Relaxed point defects in K2Sn2O3 (P42/nnm)

Each is one defect in a periodic cell, named by the atoms that it adds and removes. Nearby atoms may have rearranged, and its site needn't be the most stable one. Unless it was free, the lattice is the bulk crystal's, which may come from another functional.

Sn in place of one O atom (K16O23Sn17, charge -1, atomic moments summing to 0.6 μB), loosely relaxed in r2SCAN+rVV10:
56
Lattice="-8.2792 -8.2792 0 8.2792 -8.2792 0 0 -8.2792 8.4472" pbc="T T T"
O 2.142 -8.215 0.012
O -0.013 -6.03 0.033
O 0.035 -10.456 0.111
Sn -1.999 -10.303 0.132
Sn 2.083 -10.311 0.063
Sn 2.051 -6.163 0.055
Sn 1.64 -13.866 0.52
O -0.421 -14.117 0.555
K -0.09 -16.583 1.875
K 0.031 -8.199 1.942
O 6.218 -10.485 2.009
K 0.089 -4.16 2.039
K 4.103 -8.349 2.108
K -4.176 -8.229 2.1
O 2.098 -6.082 2.09
O -2.13 -10.21 2.168
O 1.957 -14.877 2.295
K 4.178 -12.454 2.267
K -4.244 -12.368 2.299
K -0.172 -12.098 2.343
O 1.949 -12.389 3.902
Sn 6.317 -10.556 4.021
O -4.077 -14.693 4.109
O 6.505 -12.565 4.132
Sn -2.061 -14.359 4.203
O 4.271 -10.455 4.243
Sn -2.272 -10.287 4.203
O -4.292 -10.145 4.165
Sn 2.136 -6.29 4.155
Sn 6.18 -14.569 4.31
O 4.141 -14.524 4.266
Sn 2.08 -14.4 4.254
O -2.134 -12.324 4.269
Sn 1.992 -18.761 4.423
O -6.249 -12.526 4.43
Sn 2.219 -10.421 4.458
K -3.221 -16.777 5.93
O -1.896 -14.492 6.243
K 4.291 -12.506 6.226
K -4.204 -12.572 6.271
K -0.05 -12.459 6.34
K -0.009 -20.769 6.419
K 4.009 -16.557 6.361
O 6.291 -14.479 6.366
O 2.17 -11.011 6.403
K -0.33 -8.349 6.375
O 2.115 -18.679 6.46
K 0.129 -16.546 6.559
Sn -5.694 -15.89 7.392
Sn -2.055 -14.521 8.297
O -0.076 -10.43 8.251
Sn 2.01 -10.276 8.3
O -1.976 -16.561 8.387
O 6.003 -16.608 8.43
Sn 5.978 -14.54 8.414
Sn -2.103 -10.385 8.426

Sn in place of one K atom (K15O24Sn17, charge +1), loosely relaxed in r2SCAN+rVV10:
56
Lattice="-8.2792 -8.2792 0 8.2792 -8.2792 0 0 -8.2792 8.4472" pbc="T T T"
Sn 2.062 -14.51 0.047
Sn -2.03 -10.314 0.045
Sn 6.23 -10.347 0.056
Sn 2.039 -6.239 0.054
O 6.325 -8.265 0.247
O -0.013 -14.621 0.255
O -6.33 -8.306 0.271
O 0.023 -1.949 0.293
Sn -0.002 -16.561 1.508
K -0.001 -8.278 1.923
O 2.292 -14.281 2.022
O 5.997 -10.537 2.037
K 0.01 -12.39 2.139
O -2.07 -10.361 2.077
K -4.097 -8.269 2.14
K 4.106 -8.29 2.138
O 2.066 -6.221 2.086
K -0.02 -4.185 2.152
K -4.138 -12.422 2.276
K 4.141 -12.412 2.314
Sn 2.098 -14.463 4.064
Sn -2.091 -10.37 4.116
Sn 6.171 -10.376 4.083
Sn 2.082 -6.191 4.124
O -4.164 -14.596 4.231
Sn -2.114 -14.462 4.239
O -6.333 -12.431 4.212
O -1.952 -12.409 4.217
Sn -6.175 -10.381 4.244
O -4.126 -10.246 4.213
O 4.129 -14.603 4.332
Sn 6.168 -14.459 4.293
O 1.946 -12.426 4.304
O 6.324 -12.416 4.31
Sn 2.098 -10.384 4.303
O 4.137 -10.243 4.332
K -4.137 -12.422 6.108
K 4.139 -12.426 6.162
K 0.009 -20.642 6.274
O 2.036 -18.595 6.283
K 4.1 -16.577 6.281
K -4.086 -16.548 6.283
O 6.331 -14.609 6.345
O -2.034 -14.53 6.28
K -0.015 -12.478 6.266
K 0.002 -16.556 6.409
O 1.931 -10.239 6.355
K -0.008 -8.286 6.387
Sn 2.051 -18.599 8.317
Sn -2.04 -14.508 8.318
O 0.013 -18.748 8.433
O 2.214 -16.559 8.417
O -2.207 -16.548 8.439
Sn 6.212 -14.485 8.36
O -0.001 -14.363 8.422
Sn 2.072 -10.361 8.366
